Relaxed crystal structures

RbTiF4 (P4/mmm), relaxed in r2SCAN+U:
{"group": "P4/mmm", "cell": {"a": 4.001, "c": 6.429}, "sites": [["Rb", "1d", 0.5, 0.5, 0.5], ["Ti", "1a", 0, 0, 0], ["F", "2f", 0, 0.5, 0], ["F", "2g", 0, 0, 0.2961]]}

RbTiF4 (P4/mmm), relaxed in HSE06:
{"group": "P4/mmm", "cell": {"a": 3.996, "c": 6.513}, "sites": [["Rb", "1d", 0.5, 0.5, 0.5], ["Ti", "1a", 0, 0, 0], ["F", "2f", 0, 0.5, 0], ["F", "2g", 0, 0, 0.2917]]}

RbTi2F7 (P4/mmm), relaxed in r2SCAN+U:
{"group": "P4/mmm", "cell": {"a": 3.989, "c": 10.297}, "sites": [["Rb", "1d", 0.5, 0.5, 0.5], ["Ti", "2g", 0, 0, 0.1912], ["F", "1a", 0, 0, 0], ["F", "4i", 0, 0.5, 0.1943], ["F", "2g", 0, 0, 0.3742]]}
